Relaxed structures: P63/mmc La(0001) on I41/a CaZnF4(112)

4 cells of La(0001) on 1 of CaZnF4(112), with [1-100] along [11-1]; the film is strained by +1.6% and −1.2% in the plane and −0.2% along its normal. The learned potential PET-MAD placed the film on the substrate, for up to three pairs of terminations. DFT then relaxed up to 6 Å on each side of the interface, with the rest of the substrate held and the rest of the film rigid, and the same atoms of each slab alone.

The interface (Ca12F48La16Zn12), relaxed in r2SCAN+rVV10:
88
Lattice="6.5987 0 0 0 7.4097 0 0 0 43.2" pbc="T T F"
F 4.355 2.463 7.475
F 4.391 5.483 7.928
F 0.602 4.019 8.235
F 0.541 7.206 8.247
Ca 3.011 3.796 8.592
Ca 6.094 1.92 8.652
Zn 6.122 5.577 8.664
F 1.878 1.848 8.95
Zn 2.54 0.089 9.139
F 4.433 0.435 9.494
F 2.299 5.695 9.644
F 4.916 3.531 9.896
F 6.228 5.888 10.603
F 6.477 1.526 10.91
F 2.41 3.479 11.086
F 2.487 0.287 11.349
Ca 4.901 0.019 11.734
Zn 1.511 1.948 11.793
Zn 4.795 3.728 11.795
Ca 1.563 5.532 11.803
F 3.909 5.397 12.164
F 0.015 3.922 12.536
F 4.279 2.055 12.602
F 0.27 7.131 12.946
F 1.666 2.131 13.697
F 1.917 5.279 14.067
F 4.328 7.186 14.063
F 4.64 3.929 14.524
Zn 0.358 0 14.854
Ca 3.658 1.852 14.854
Ca 0.358 3.705 14.854
Zn 3.658 5.557 14.854
F 5.975 1.629 15.184
F 2.099 0.278 15.641
F 6.287 5.781 15.645
F 2.35 3.426 16.012
F 3.746 5.835 16.762
F 3.997 1.574 17.133
F 6.408 3.481 17.129
F 0.122 0.224 17.59
Ca 2.438 0 17.92
Zn 5.738 1.852 17.92
Zn 2.438 3.705 17.92
Ca 5.738 5.557 17.92
F 1.456 5.333 18.25
F 1.769 2.076 18.711
F 4.179 3.983 18.707
F 4.43 7.131 19.077
F 5.826 2.131 19.828
F 6.046 5.32 20.202
F 1.835 7.194 20.184
F 2.244 3.941 20.688
Zn 4.491 0.08 20.938
Zn 1.223 5.528 20.895
Ca 4.553 3.737 21.012
Ca 1.262 1.827 21.067
F 3.549 1.71 21.242
F 3.762 5.932 21.83
F 6.119 0.394 21.886
F 6.577 3.368 22.099
F 1.078 5.784 22.797
F 1.735 1.206 23.278
F 4.373 3.815 23.351
Zn 6.242 3.53 24.017
Ca 2.998 5.449 23.97
Ca 0.034 7.358 24.029
F 1.565 3.773 24.478
F 5.79 1.805 24.832
F 4.826 6.35 24.85
Zn 2.696 1.927 25.057
F 1.474 6.34 25.497
F 6.056 4.226 25.884
La 4.956 2.261 27.275
La 1.599 4.081 27.263
La 4.881 5.888 27.381
La 1.725 0.333 27.592
La 5.872 0.337 30.382
La 2.65 2.218 30.372
La 5.92 4.037 30.351
La 2.612 5.853 30.388
La 1.613 0.311 33.419
La 4.912 2.163 33.419
La 1.613 4.015 33.419
La 4.912 5.868 33.419
La 3.817 0.305 36.183
La 0.517 2.157 36.183
La 3.817 4.009 36.183
La 0.517 5.862 36.183

The strained slab of P63/mmc La(0001) alone (La16), relaxed in r2SCAN+rVV10:
16
Lattice="6.5987 0 0 0 7.4097 0 0 0 21.6" pbc="T T F"
La 4.276 0.103 6.239
La 0.969 1.945 6.226
La 4.282 3.779 6.232
La 0.955 5.643 6.242
La 3.265 1.939 9.048
La 3.267 5.644 9.046
La 6.586 0.09 9.068
La 6.588 3.794 9.067
La 4.386 0.083 12.324
La 1.087 1.936 12.324
La 4.386 3.788 12.324
La 1.087 5.641 12.324
La 6.59 0.077 15.087
La 3.291 1.93 15.087
La 6.59 3.782 15.087
La 3.291 5.635 15.087
